Relaxed surfaces of BaTiAg2S4 (I222)

Miller indices refer to the conventional cell with roughly a = 6.9 Å, b = 6.7 Å, c = 8.1 Å. A slab's termination, or an adsorbate's site, needn't be the most stable one. Unless it was free, the lattice is the bulk crystal's, which may come from another functional.

A (100) slab (6 Ag, 3 Ba, 12 S and 3 Ti atoms), relaxed in r2SCAN+rVV10:
24
Lattice="6.5311 0 0 0 8.113 0 0 0 25.6813" pbc="T T F"
S 5.449 2.527 7.787
S 1.083 5.586 7.787
Ti 0 4.056 9.048
Ba 0 0 9.342
Ag 3.569 2.689 9.299
Ag 2.962 5.424 9.299
S 1.383 2.79 10.419
S 5.148 5.323 10.419
S 4.529 1.342 11.507
S 2.002 6.771 11.507
Ti 3.266 0 12.841
Ag 0 1.499 12.841
Ba 3.266 4.056 12.841
Ag 0 6.614 12.841
S 2.002 1.342 14.174
S 4.529 6.771 14.174
S 5.148 2.79 15.262
S 1.383 5.323 15.262
Ba 0 0 16.339
Ag 2.962 2.689 16.382
Ag 3.569 5.424 16.382
Ti 0 4.056 16.633
S 1.083 2.527 17.894
S 5.449 5.586 17.894
